Relaxed structures from a DFT study of one CH4 molecule in amorphous SiO2 of ordinary density, built by bond switching

They can include metastable forms, forms that only their symmetry keeps from distorting, and reference structures, such as a clean host or a free molecule. Many lattices were held, and may come from another functional. Learned potentials proposed many of the starting structures, and made any amorphous part.

A cell of the film with one added CH4 (1 C, 4 H, 72 O and 36 Si atoms), relaxed in r2SCAN+rVV10:
113
Lattice="11.4902 0.0023 0.0494 0.0017 11.7105 0.0344 0.0495 0.0341 11.5699" pbc="T T T"
O 4.83 4.137 0.32
O 2.447 5.79 0.286
O 0.63 7.634 0.325
Si 5.921 7.587 0.32
Si 1.123 2.035 0.432
Si 4.192 2.644 0.471
O 2.603 2.654 0.714
O 1.165 0.479 0.903
Si 8.006 4.165 1.232
O 4.961 6.648 1.215
O 0.063 2.955 1.254
Si 1.43 6.569 1.285
O 6.95 8.369 1.25
Si 6.659 1.489 1.543
O 9.486 4.648 1.638
Si 5.205 5.105 1.578
O 5.094 1.977 1.679
O 7.79 2.632 1.657
O 6.794 4.991 1.94
O 0.461 5.476 1.99
O 9.147 9.227 2.139
Si 10.954 4.206 2.163
O 2.281 7.417 2.395
Si 1.117 11.485 2.387
O 2.037 10.142 2.546
Si 7.694 8.687 2.62
O 11.063 11.028 2.674
O 7.002 0.51 2.754
O 4.221 4.651 2.75
O 0.058 8.444 2.888
Si 10.423 9.581 3.039
Si 1.634 8.682 3.178
O 1.591 0.926 3.373
O 6.942 9.79 3.518
O 7.761 7.388 3.58
O 10.75 3.771 3.718
Si 7.031 11.288 4.096
O 3.282 2.749 4.32
Si 4.062 4.157 4.266
O 8.224 3.724 4.644
O 9.972 9.584 4.58
Si 2.323 1.514 4.681
O 1.865 8.709 4.772
O 5.548 3.996 4.873
Si 9.798 3.576 5.02
O 3.172 5.303 4.961
O 5.719 11.547 4.991
O 8.37 11.544 4.994
Si 8.099 7.126 5.136
O 9.702 6.85 5.172
O 3.163 0.322 5.35
Si 6.984 4.284 5.541
Si 9.692 10.789 5.6
O 1.179 2.009 5.71
O 10.008 2.15 5.714
O 7.23 5.877 5.692
O 0.756 6.196 5.755
O 4.063 9.569 5.754
Si 4.419 11.155 5.848
O 11.062 11.622 5.805
O 7.711 8.369 6.099
O 10.233 4.581 6.214
Si 2.283 5.849 6.183
Si 10.692 6.123 6.223
Si 2.702 8.777 6.159
Si 11.286 1.409 6.344
O 2.957 7.252 6.665
O 6.998 3.545 6.983
O 9.447 10.122 7.044
O 2.275 4.679 7.293
Si 8.147 9.239 7.395
O 1.93 9.563 7.363
O 4.679 11.441 7.421
O 10.454 6.781 7.679
O 7.028 10.334 7.72
O 4.507 3.311 7.782
O 11.324 1.495 7.964
Si 6.05 3.337 8.274
Si 3.01 3.639 8.294
O 2.286 2.211 8.392
Si 5.588 10.516 8.386
O 8.476 8.292 8.648
O 5.008 9.007 8.565
Si 9.403 6.99 8.891
Si 1.64 9.906 8.932
Si 1.054 1.353 8.986
O 8.451 5.709 9.028
O 6.515 1.984 9.055
O 1.416 11.488 9.116
O 6.141 4.606 9.267
O 0.397 9.033 9.516
H 8.934 0.401 9.64
O 1.261 6.498 9.643
O 2.968 4.399 9.727
O 3.821 6.916 9.76
Si 4.163 8.496 9.846
H 10.139 10.804 9.783
O 5.665 11.282 9.795
O 2.861 9.442 9.896
Si 7.293 5.355 10.096
Si 2.655 5.893 10.241
Si 5.914 1.076 10.267
O 10.237 7.168 10.259
Si 0.286 7.624 10.322
C 9.377 11.358 10.331
O 0.728 1.997 10.44
O 4.52 1.806 10.699
H 8.606 10.666 10.677
O 6.749 6.707 10.797
H 9.822 0.141 11.163
O 7.907 4.356 11.202
O 5.045 8.724 11.173
O 6.834 0.94 11.597

A cell of the film with one added CH4 (1 C, 4 H, 72 O and 36 Si atoms), relaxed in r2SCAN+rVV10:
113
Lattice="11.6134 0.1651 0.2211 0.1657 11.8812 -0.0289 0.2211 -0.0281 11.6669" pbc="T T T"
Si 5.829 10.788 0.43
O 10.486 6.247 0.662
Si 11.539 2.88 1.04
Si 1.107 9.697 0.967
Si 9.489 5.075 1.102
O 11.637 8.661 1.088
O 7.263 11.052 1.118
O 4.482 2.258 1.188
O 11.157 1.332 1.263
O 6.378 4.431 1.454
O 2.488 9.084 1.481
O 1.311 3.051 1.589
O 10.38 3.838 1.647
O 4.807 10.292 1.563
O 0.64 10.8 2.046
O 9.705 11.308 2
O 8.526 5.689 2.263
Si 8.161 11.605 2.323
Si 10.917 0.186 2.369
Si 3.773 9.37 2.393
O 7.804 1.326 2.514
O 4.343 7.88 2.691
Si 4.245 2.099 2.766
Si 7.143 4.997 2.767
O 3.39 0.746 3.011
Si 1.759 3.548 3.066
O 1.516 5.133 3.18
O 3.348 3.343 3.268
O 6.142 5.998 3.519
O 6.591 8.57 3.553
O 5.588 2.037 3.66
O 7.573 3.735 3.68
O 11.526 7.339 3.727
O 7.765 10.874 3.724
O 10.905 0.846 3.842
Si 7.197 2.172 3.758
Si 5.471 7.443 3.761
O 3.41 10.166 3.782
O 9.147 8.623 3.85
O 0.945 2.682 4.181
Si 1.058 6.259 4.227
Si 7.769 9.359 4.285
Si 3.232 11.708 4.278
Si 10.194 7.675 4.593
Si 0.37 1.247 4.691
O 2.253 7.214 4.737
O 1.569 0.161 4.836
O 7.863 1.554 5.086
O 9.568 6.233 5.088
O 4.831 7.494 5.242
O 4.096 0.25 5.477
O 0.405 5.483 5.502
Si 3.373 7.302 5.906
O 10.692 8.454 5.932
O 7.488 9.277 5.876
H 7.727 4.329 5.988
H 5.99 4.583 6.219
Si 10.48 5.495 6.241
O 11.211 1.596 6.318
O 10.123 3.974 6.515
Si 7.693 1.159 6.643
C 6.98 4.778 6.636
O 3.33 5.863 6.66
H 7.141 5.857 6.689
Si 4.849 0.387 6.894
O 6.114 1.427 6.943
O 3.114 8.552 6.927
O 8.13 11.485 6.997
Si 7.126 10.213 7.147
O 5.606 10.787 7.156
Si 10.298 2.552 7.258
O 8.799 1.98 7.484
Si 10.856 7.946 7.457
H 7.043 4.349 7.637
O 10.337 6.406 7.582
O 0.79 7.82 7.66
O 4.091 3.616 7.911
O 3.834 0.949 8.016
Si 3.801 5.198 8.046
Si 2.052 8.689 8.154
O 9.975 8.935 8.362
O 5.119 6.016 8.535
O 7.255 9.38 8.504
O 1.568 10.188 8.551
O 11.024 2.713 8.685
Si 3.591 2.349 8.8
O 2.011 2.571 8.966
O 2.68 5.435 9.211
Si 0.569 2.141 9.511
O 2.685 8.058 9.499
O 0.619 0.55 9.733
Si 0.821 10.847 9.849
Si 7.227 8.87 10.026
Si 10.156 9.116 9.956
Si 5.629 6.23 10.057
O 6.79 7.329 10.083
O 4.348 2.323 10.23
O 10.891 10.524 10.219
Si 2.8 6.649 10.293
O 11.11 7.889 10.412
O 6.296 4.864 10.556
O 8.71 9.053 10.656
O 0.286 2.918 10.899
O 4.298 6.592 10.945
O 6.176 9.66 10.938
O 1.58 10.385 11.2
O 6.799 2.486 11.311
O 5.397 0.214 11.367
Si 5.312 1.816 11.422
O 1.589 6.525 11.352
Si 7.147 4.041 11.633
O 8.726 4.447 11.598
Si 11.728 7.331 11.8

A cell of the film with one added CH4 (1 C, 4 H, 72 O and 36 Si atoms), relaxed in r2SCAN+rVV10:
113
Lattice="11.6134 0.1651 0.2211 0.1657 11.8812 -0.0289 0.2211 -0.0281 11.6669" pbc="T T T"
Si 5.783 10.826 0.444
O 10.559 6.153 0.713
Si 11.576 2.846 1.029
O 11.654 8.614 0.981
Si 1.102 9.655 0.957
Si 9.529 5.008 1.147
O 4.424 2.297 1.203
O 7.173 11.111 1.204
O 11.277 1.282 1.254
O 1.345 3.087 1.549
O 6.399 4.464 1.51
O 2.445 9.019 1.534
O 4.718 10.311 1.525
O 10.39 3.744 1.677
O 9.661 11.379 1.922
O 0.561 10.703 2.057
Si 10.909 0.158 2.345
O 8.59 5.65 2.31
Si 8.141 11.68 2.343
Si 3.741 9.375 2.402
O 7.798 1.405 2.527
O 4.365 7.909 2.696
Si 4.214 2.123 2.784
Si 7.173 5.036 2.817
O 3.368 0.763 3.024
Si 1.737 3.57 3.048
O 1.49 5.155 3.163
O 3.318 3.36 3.305
O 6.219 6.101 3.532
O 6.581 8.693 3.559
O 5.564 2.055 3.662
O 11.538 7.383 3.734
O 10.875 0.819 3.817
Si 7.168 2.222 3.781
O 7.516 3.794 3.789
Si 5.506 7.522 3.767
O 9.151 8.655 3.828
O 3.384 10.183 3.787
O 7.83 10.947 3.765
O 0.886 2.692 4.124
Si 1.062 6.282 4.221
Si 7.798 9.422 4.293
Si 3.202 11.724 4.287
Si 10.197 7.717 4.588
Si 0.326 1.259 4.659
O 2.276 7.214 4.734
O 1.535 0.187 4.831
O 7.84 1.578 5.087
O 9.566 6.278 5.085
O 4.86 7.544 5.243
O 4.056 0.26 5.497
O 0.403 5.505 5.493
Si 3.407 7.302 5.896
O 10.68 8.506 5.928
O 7.54 9.297 5.886
Si 10.476 5.534 6.233
O 11.156 1.632 6.275
O 10.089 4.024 6.519
Si 7.672 1.193 6.64
O 3.397 5.847 6.618
Si 4.841 0.379 6.9
O 6.091 1.437 6.944
O 3.145 8.535 6.936
O 8.143 11.525 6.971
Si 7.158 10.245 7.144
O 5.625 10.785 7.123
Si 10.267 2.59 7.238
Si 10.858 7.988 7.447
O 8.757 2.054 7.465
O 10.348 6.447 7.572
O 0.794 7.874 7.639
O 4.074 3.559 7.857
Si 3.852 5.152 7.995
O 3.846 0.904 8.058
Si 2.078 8.695 8.15
O 9.986 8.956 8.381
O 5.21 5.9 8.489
O 7.298 9.464 8.527
O 1.648 10.204 8.573
O 11.018 2.707 8.659
Si 3.579 2.324 8.796
O 1.995 2.518 8.957
O 2.723 5.415 9.145
H 9.409 11.972 9.275
Si 0.544 2.105 9.495
O 2.671 8.035 9.498
O 0.555 0.512 9.726
H 7.588 0.512 9.807
Si 0.885 10.817 9.884
Si 5.669 6.221 10.013
O 6.767 7.382 10.014
Si 7.247 8.91 10.031
Si 10.183 9.029 9.983
C 8.643 0.543 10.091
H 8.931 1.587 10.22
O 4.329 2.366 10.231
Si 2.819 6.608 10.248
O 11.018 10.359 10.309
O 11.05 7.717 10.38
O 6.374 4.916 10.596
O 8.732 9.026 10.679
O 0.268 2.89 10.883
O 4.321 6.567 10.879
O 6.211 9.702 10.96
H 8.955 11.882 10.995
O 1.672 10.42 11.245
O 1.613 6.444 11.305
O 5.347 0.249 11.379
Si 5.265 1.852 11.445
O 6.75 2.522 11.37
Si 7.157 4.058 11.689
O 8.75 4.403 11.65
Si 11.748 7.237 11.761

A cell of the film with one added CH4 (1 C, 4 H, 72 O and 36 Si atoms), relaxed in r2SCAN+rVV10:
113
Lattice="11.6134 0.1651 0.2211 0.1657 11.8812 -0.0289 0.2211 -0.0281 11.6669" pbc="T T T"
Si 5.859 10.781 0.495
O 10.513 6.241 0.716
Si 1.138 9.688 1.03
Si 11.578 2.874 1.102
O 11.669 8.651 1.149
Si 9.521 5.066 1.162
O 7.294 11.044 1.182
O 11.195 1.325 1.324
O 4.507 2.253 1.254
O 6.407 4.427 1.517
O 2.519 9.077 1.545
O 4.839 10.284 1.629
O 1.347 3.043 1.654
O 10.417 3.832 1.704
O 0.67 10.791 2.109
O 9.738 11.305 2.057
O 8.561 5.678 2.326
Si 10.95 0.18 2.429
Si 8.194 11.598 2.385
Si 3.804 9.362 2.458
O 7.836 1.32 2.577
Si 4.276 2.091 2.833
Si 7.175 4.99 2.83
O 4.373 7.872 2.755
O 3.419 0.737 3.077
Si 1.792 3.54 3.133
O 1.549 5.124 3.246
O 3.381 3.334 3.338
O 6.178 5.995 3.582
O 6.617 8.57 3.616
O 5.62 2.027 3.723
O 7.602 3.729 3.744
Si 7.228 2.164 3.822
O 11.556 7.328 3.79
Si 5.503 7.438 3.824
O 3.44 10.157 3.848
O 7.803 10.867 3.788
O 10.937 0.84 3.902
O 9.175 8.61 3.909
O 0.977 2.674 4.246
Si 1.089 6.25 4.292
Si 7.801 9.351 4.347
Si 3.261 11.699 4.344
Si 10.223 7.664 4.654
Si 0.4 1.239 4.754
O 2.283 7.207 4.802
O 1.597 0.151 4.9
O 7.897 1.548 5.15
O 9.598 6.223 5.154
O 4.863 7.484 5.305
O 4.124 0.244 5.543
O 0.436 5.475 5.567
O 7.523 9.268 5.938
Si 3.405 7.294 5.97
O 10.719 8.447 5.992
H 7.758 4.313 6.079
H 6.056 4.793 6.185
Si 10.511 5.488 6.307
O 11.24 1.588 6.38
O 10.154 3.968 6.583
Si 7.726 1.15 6.706
C 7.011 4.778 6.716
O 3.361 5.855 6.723
H 7.309 5.805 6.942
Si 4.882 0.379 6.958
O 6.147 1.418 7.005
O 3.148 8.545 6.99
O 8.163 11.476 7.059
Si 7.159 10.204 7.209
O 5.638 10.778 7.215
Si 10.328 2.544 7.323
O 8.83 1.971 7.549
Si 10.886 7.942 7.518
H 6.902 4.215 7.644
O 10.371 6.401 7.647
O 0.82 7.82 7.718
O 4.13 3.608 7.975
O 3.87 0.94 8.084
Si 3.837 5.191 8.107
Si 2.085 8.683 8.216
O 10.003 8.93 8.422
O 5.15 6.014 8.598
O 7.284 9.372 8.567
O 1.606 10.184 8.614
O 11.056 2.703 8.75
Si 3.624 2.342 8.862
O 2.043 2.565 9.016
O 2.714 5.425 9.272
Si 0.605 2.134 9.572
O 2.714 8.049 9.561
O 0.659 0.545 9.799
Si 0.857 10.841 9.912
Si 10.188 9.113 10.015
Si 5.66 6.224 10.121
Si 7.259 8.865 10.089
O 6.822 7.324 10.151
O 4.372 2.316 10.297
O 10.925 10.52 10.276
Si 2.83 6.639 10.353
O 11.143 7.886 10.471
O 6.327 4.858 10.618
O 8.743 9.051 10.717
O 0.33 2.913 10.961
O 4.327 6.585 11.007
O 6.208 9.655 11.002
O 1.612 10.376 11.264
O 5.426 0.208 11.435
O 6.824 2.479 11.377
O 1.618 6.514 11.41
Si 5.337 1.809 11.489
Si 7.175 4.034 11.696
O 8.756 4.436 11.66
Si 11.758 7.323 11.858

A cell of the film with one added CH4 (1 C, 4 H, 72 O and 36 Si atoms), relaxed in r2SCAN+rVV10:
113
Lattice="11.6134 0.1651 0.2211 0.1657 11.8812 -0.0289 0.2211 -0.0281 11.6669" pbc="T T T"
Si 5.738 10.839 0.458
O 10.502 6.231 0.715
Si 11.506 2.923 1.007
O 11.609 8.663 1.04
Si 1.068 9.7 0.959
Si 9.486 5.085 1.176
O 7.126 11.161 1.199
O 11.252 1.368 1.325
O 4.545 2.219 1.3
O 1.328 3.23 1.381
O 2.416 9.085 1.549
O 6.416 4.392 1.601
O 4.676 10.381 1.568
O 10.35 3.824 1.705
O 9.585 11.447 1.851
O 0.516 10.764 2.026
Si 10.832 0.184 2.327
Si 8.081 11.731 2.345
O 8.55 5.696 2.359
Si 3.705 9.427 2.435
O 7.708 1.446 2.6
O 4.346 7.962 2.708
Si 4.215 2.139 2.862
Si 1.667 3.568 2.932
Si 7.158 5.041 2.89
O 3.379 0.782 3.123
O 3.242 3.373 3.237
O 1.377 5.125 3.211
O 6.158 6.105 3.553
O 6.593 8.687 3.569
O 10.727 0.702 3.848
O 5.516 2.155 3.821
O 0.741 2.566 3.819
O 11.506 7.419 3.768
Si 5.483 7.55 3.777
O 3.342 10.206 3.836
O 7.78 10.985 3.761
Si 7.135 2.257 3.888
O 7.525 3.827 3.895
O 9.15 8.748 3.881
Si 1.001 6.283 4.255
Si 7.766 9.471 4.318
Si 3.149 11.741 4.361
Si 0.219 1.226 4.584
Si 10.174 7.777 4.627
O 1.455 0.198 4.829
O 2.267 7.144 4.763
O 9.482 6.359 5.117
O 7.815 1.577 5.178
O 4.831 7.614 5.25
O 0.291 5.585 5.541
O 3.949 0.27 5.622
H 1.03 3.461 5.766
H 2.777 3.714 5.757
Si 3.394 7.325 5.919
O 7.471 9.38 5.907
O 10.676 8.541 5.973
O 11.049 1.699 6.179
C 1.936 3.328 6.331
Si 10.364 5.597 6.274
O 9.986 4.079 6.548
H 2.097 2.272 6.551
Si 7.641 1.201 6.739
O 3.49 5.906 6.696
O 3.061 8.571 6.921
Si 4.784 0.422 6.998
O 6.053 1.459 7.006
O 8.083 11.539 7.134
Si 10.235 2.628 7.224
Si 7.085 10.254 7.217
O 5.56 10.823 7.224
H 1.816 3.886 7.252
Si 10.81 8.022 7.497
O 8.753 2.05 7.555
O 10.239 6.5 7.619
O 0.744 7.848 7.71
O 4.176 3.638 8.036
Si 3.916 5.23 8.091
O 3.82 0.991 8.167
Si 2.022 8.718 8.161
O 9.947 9.031 8.399
O 7.191 9.372 8.55
O 11.113 2.741 8.571
O 5.25 6.004 8.601
O 1.55 10.223 8.555
Si 3.615 2.406 8.942
O 2.047 2.626 9.207
O 2.743 5.497 9.196
Si 0.543 2.167 9.511
O 2.676 8.111 9.506
O 0.589 0.573 9.716
Si 0.828 10.874 9.87
Si 10.127 9.156 10
Si 7.2 8.908 10.09
Si 5.658 6.258 10.151
O 6.826 7.352 10.202
Si 2.805 6.699 10.289
O 10.915 10.525 10.297
O 4.381 2.429 10.357
O 11.009 7.86 10.418
O 6.256 4.899 10.736
O 8.681 9.156 10.7
O 4.292 6.666 10.962
O 6.134 9.678 11.005
O 11.678 3.086 11.079
O 1.61 10.417 11.216
O 5.349 0.244 11.335
O 1.563 6.537 11.306
O 6.829 2.498 11.404
Si 5.336 1.84 11.507
O 8.712 4.49 11.672
Si 7.147 4.052 11.755
Si 11.697 7.32 11.781

A cell of the film with one added CH4 (1 C, 4 H, 72 O and 36 Si atoms), relaxed in r2SCAN+rVV10:
113
Lattice="11.6134 0.1651 0.2211 0.1657 11.8812 -0.0289 0.2211 -0.0281 11.6669" pbc="T T T"
O 10.519 6.223 0.439
Si 5.838 10.759 0.351
Si 11.634 2.808 0.942
Si 1.135 9.609 0.899
Si 9.57 5.036 0.953
O 4.517 2.249 1.136
O 11.636 8.598 1.05
O 7.246 11.06 1.078
O 11.174 1.291 1.192
O 4.802 10.206 1.442
O 1.396 2.961 1.512
O 10.502 3.83 1.485
O 6.497 4.316 1.454
O 2.488 8.986 1.46
O 0.672 10.76 1.923
O 9.722 11.268 1.884
O 8.65 5.62 2.162
Si 11.103 12.01 2.244
Si 3.798 9.297 2.321
Si 8.192 11.599 2.251
O 7.868 1.326 2.453
O 4.363 7.803 2.616
Si 4.297 2.076 2.717
Si 7.273 4.96 2.724
O 3.456 0.709 2.954
Si 1.793 3.479 2.997
O 1.485 5.049 3.115
O 3.382 3.304 3.234
O 6.297 6.027 3.414
O 6.525 8.643 3.492
O 5.651 2.033 3.597
Si 7.261 2.163 3.709
O 7.652 3.732 3.71
O 11.537 7.277 3.651
Si 5.517 7.41 3.675
O 9.088 8.504 3.659
O 3.451 10.119 3.701
O 7.84 10.859 3.659
O 10.924 0.759 3.757
O 0.961 2.612 4.09
Si 1.048 6.18 4.165
Si 7.789 9.332 4.18
Si 3.263 11.659 4.204
Si 10.16 7.613 4.445
Si 0.38 1.184 4.6
O 1.59 0.108 4.75
O 2.292 7.072 4.665
O 7.924 1.502 5.017
O 9.555 6.163 4.96
O 4.877 7.367 5.154
O 4.108 0.198 5.419
O 0.369 5.449 5.457
O 10.592 8.509 5.739
Si 3.419 7.21 5.821
O 7.569 9.23 5.78
O 11.19 1.588 6.198
Si 10.435 5.494 6.182
Si 7.732 1.106 6.568
O 10.126 3.991 6.612
O 3.397 5.832 6.683
Si 4.893 0.324 6.818
O 6.151 1.368 6.844
O 3.14 8.519 6.756
O 8.182 11.437 6.925
Si 7.185 10.158 7.051
O 5.661 10.724 7.051
Si 10.312 2.495 7.216
Si 10.803 8.042 7.267
O 8.801 1.953 7.424
O 10.197 6.541 7.406
O 0.761 7.856 7.398
O 4.25 3.559 7.834
O 3.91 0.889 7.966
Si 3.983 5.143 8.016
Si 2.056 8.635 7.96
H 0.528 4.56 8.095
O 10.042 9.061 8.243
O 7.303 9.317 8.404
O 1.629 10.126 8.427
O 5.325 5.957 8.457
O 11.061 2.435 8.641
Si 3.659 2.313 8.704
O 2.069 2.566 8.756
H 0.343 6.113 8.869
C 11.761 5.223 9.208
H 10.691 5.058 9.321
O 2.945 5.32 9.263
O 2.675 7.934 9.266
Si 0.702 2.027 9.404
O 0.951 0.473 9.707
H 0.685 4.682 9.845
Si 10.239 9.215 9.84
Si 0.959 10.779 9.763
Si 7.318 8.872 9.945
Si 5.744 6.257 10.003
O 6.949 7.313 10.049
O 10.981 10.62 10.11
O 4.326 2.293 10.18
Si 2.904 6.646 10.206
O 11.212 8.007 10.307
O 8.8 9.135 10.55
O 6.296 4.888 10.614
O 0.439 2.773 10.809
O 4.412 6.757 10.827
O 6.251 9.661 10.839
O 1.664 10.198 11.097
O 6.799 2.459 11.217
O 5.383 0.188 11.31
O 1.675 6.574 11.258
Si 5.31 1.792 11.36
O 8.768 4.385 11.495
Si 7.185 3.992 11.594
Si 11.78 7.335 11.672

A cell of the film with one added CH4 (1 C, 4 H, 72 O and 36 Si atoms), relaxed in r2SCAN+rVV10:
113
Lattice="12.2998 -0.1893 0.2126 -0.1886 11.4573 0.0332 0.2144 0.0324 11.7593" pbc="T T T"
Si 1.79 5.145 0.362
O 5.391 11.351 0.365
O 2.474 6.596 0.555
O 6.712 9.041 0.628
O 8.158 -0.078 0.658
Si 9.768 -0.095 0.726
H 5.787 3.195 1.007
O 10.028 9.84 0.98
O 2.794 4.092 1.142
O 0.332 5.049 1.102
Si 6.115 7.591 1.068
Si 10.54 8.33 1.142
Si 6.61 10.604 1.089
H 7.51 2.848 1.282
O 4.613 7.793 1.617
Si 1.147 9.27 1.558
C 6.558 3.068 1.77
O 10.297 0.772 1.947
Si 3.165 7.167 1.913
O 11.992 8.38 1.857
O 9.559 7.525 2.127
O 1.209 10.792 2.13
O 7.011 6.993 2.273
H 6.28 2.248 2.434
H 6.656 3.983 2.358
O 2.207 8.375 2.401
O 11.311 3.01 2.745
O 6.277 10.671 2.666
Si 2.88 4.336 2.765
Si 12.258 4.3 2.801
O 3.286 5.912 2.96
Si 8.288 7.519 3.121
Si 10.931 1.511 3.208
O 1.364 4.079 3.293
Si 1.259 0.027 3.566
O 3.778 3.309 3.621
O 11.591 5.444 3.726
O 8.008 9.01 3.713
O 12.211 0.723 3.794
O 2.489 1.01 3.955
Si 6.864 10.106 4.06
O 9.794 1.548 4.329
O 8.55 6.535 4.359
O 0.995 10.239 4.623
Si 3.215 2.243 4.728
O 0.623 7.589 4.657
O 7.73 -0.103 4.791
O 5.652 9.39 4.879
O 3.025 8.517 5.118
Si 8.532 1.221 5.248
Si 12.034 6.09 5.151
O 7.589 2.556 5.271
Si 1.425 8.837 5.29
O 4.485 1.689 5.587
O 2.187 3.002 5.73
O 0.597 5.204 5.79
Si 4.322 9.222 5.79
Si 9.092 6.303 5.861
O 10.692 6.527 5.945
O 8.81 4.751 6.224
O 3.764 10.68 6.183
Si 7.594 3.706 6.416
O 6.233 4.552 6.536
Si 1.121 3.889 6.555
Si 4.62 0.553 6.742
O 9.115 1.007 6.75
O 0.974 8.974 6.835
O 8.333 7.328 6.867
O 6.157 0.213 7.197
O 12.139 2.76 7.164
O 4.7 8.428 7.152
O 4.291 5.863 7.489
O 7.72 2.949 7.85
Si 5.363 4.739 7.888
O 7.662 9.667 7.94
O 3.742 0.97 8.033
O 1.809 4.351 7.955
Si 4.032 7.315 8.13
Si 8.736 1.733 8.156
O 4.658 3.358 8.247
Si 8.28 8.187 8.24
O 2.453 7.423 8.299
Si 1.276 8.506 8.341
Si 6.806 10.948 8.45
Si 11.614 2.247 8.61
O 11.952 0.678 8.812
O 10.031 2.416 8.813
O 9.75 8.141 8.888
O 8.024 0.59 9.05
Si 4.035 2.161 9.094
O 6.165 5.232 9.224
O 12.295 7.603 9.238
O 1.788 9.794 9.165
O 7.356 7.53 9.366
Si 1.6 3.803 9.462
O 4.746 7.407 9.585
O 5.748 10.575 9.62
O 2.648 2.607 9.774
O 12.376 3.075 9.785
Si 10.984 8.283 9.9
Si 6.149 6.678 9.966
O 11.27 9.852 9.981
Si 11.848 -0.088 10.229
O 5.11 1.611 10.173
O 1.86 4.951 10.549
Si 5.126 0.056 10.648
Si 1.948 10.461 10.62
O 0.987 0.14 10.767
O 3.406 11.071 10.779
O 10.667 0.538 11.144
O 10.76 7.704 11.406
O 6.318 6.605 11.568
O 1.753 9.334 11.754

A cell of the film with one added CH4 (1 C, 4 H, 72 O and 36 Si atoms), relaxed in r2SCAN+rVV10:
113
Lattice="12.2998 -0.1893 0.2126 -0.1886 11.4573 0.0332 0.2144 0.0324 11.7593" pbc="T T T"
H 9.666 5.068 0.244
Si 1.79 5.137 0.373
O 5.411 11.348 0.371
O 2.475 6.588 0.566
O 6.723 9.033 0.633
O 8.172 -0.077 0.679
Si 9.783 -0.104 0.731
O 10.029 9.826 0.98
H 8.607 3.918 1.104
O 0.333 5.04 1.115
Si 6.128 7.581 1.075
Si 10.553 8.321 1.148
Si 6.624 10.595 1.098
O 2.795 4.085 1.152
O 4.624 7.779 1.619
Si 1.162 9.266 1.569
O 10.336 0.757 1.946
Si 3.174 7.159 1.92
O 12.004 8.38 1.862
O 9.575 7.513 2.135
O 1.224 10.786 2.146
O 7.024 6.987 2.281
O 2.219 8.368 2.411
O 6.288 10.655 2.674
O 11.317 3 2.77
Si 2.883 4.331 2.775
Si 12.262 4.293 2.814
O 3.292 5.906 2.97
Si 8.304 7.509 3.129
Si 10.948 1.495 3.218
O 1.369 4.073 3.305
Si 1.276 0.019 3.583
O 3.79 3.302 3.623
O 11.597 5.439 3.738
O 8.025 9.001 3.72
O 12.23 0.718 3.811
O 2.506 1.002 3.971
Si 6.875 10.09 4.068
O 9.803 1.512 4.33
O 8.564 6.528 4.369
O 1.007 10.232 4.639
Si 3.234 2.238 4.737
O 0.636 7.582 4.667
O 7.544 11.339 4.839
O 5.665 9.37 4.884
O 3.037 8.509 5.128
Si 12.045 6.084 5.162
Si 8.543 1.201 5.257
O 7.612 2.544 5.276
Si 1.438 8.828 5.302
O 4.506 1.686 5.594
O 2.21 3.003 5.737
O 0.608 5.197 5.801
Si 4.336 9.214 5.798
Si 9.106 6.293 5.87
O 10.705 6.524 5.957
O 8.832 4.739 6.229
O 3.785 10.676 6.185
Si 7.616 3.694 6.421
O 6.254 4.539 6.54
Si 1.138 3.882 6.563
Si 4.638 0.548 6.748
O 9.127 0.989 6.757
O 0.99 8.96 6.85
O 8.343 7.313 6.88
O 6.173 0.205 7.208
O 12.161 2.746 7.168
O 4.713 8.424 7.162
O 4.316 5.857 7.492
O 7.74 2.938 7.855
Si 5.387 4.731 7.892
O 7.679 9.656 7.95
O 3.756 0.966 8.037
O 1.822 4.344 7.965
Si 4.053 7.306 8.138
Si 8.753 1.72 8.163
O 4.679 3.353 8.254
O 2.473 7.409 8.311
Si 8.299 8.177 8.251
Si 1.296 8.491 8.354
Si 6.823 10.937 8.458
Si 11.633 2.229 8.612
O 11.968 0.659 8.813
O 10.051 2.401 8.813
O 9.774 8.131 8.89
O 8.041 0.579 9.06
Si 4.055 2.155 9.099
O 6.194 5.225 9.225
O 1.81 9.78 9.177
O 12.316 7.586 9.252
O 7.383 7.524 9.384
Si 1.614 3.793 9.472
O 4.77 7.396 9.591
O 5.764 10.565 9.628
O 2.671 2.604 9.784
O 12.394 3.053 9.79
Si 11.004 8.268 9.908
Si 6.173 6.668 9.974
O 11.295 9.835 9.991
Si 11.865 -0.102 10.233
O 5.133 1.603 10.173
O 1.859 4.941 10.56
Si 1.967 10.455 10.629
Si 5.144 0.051 10.653
O 1.004 0.133 10.771
O 3.424 11.069 10.786
O 10.68 0.523 11.145
H 8.618 4.207 11.111
O 10.775 7.689 11.414
O 6.334 6.592 11.577
H 10.061 3.353 11.719
O 1.773 9.332 11.767
C 9.345 4.152 11.925
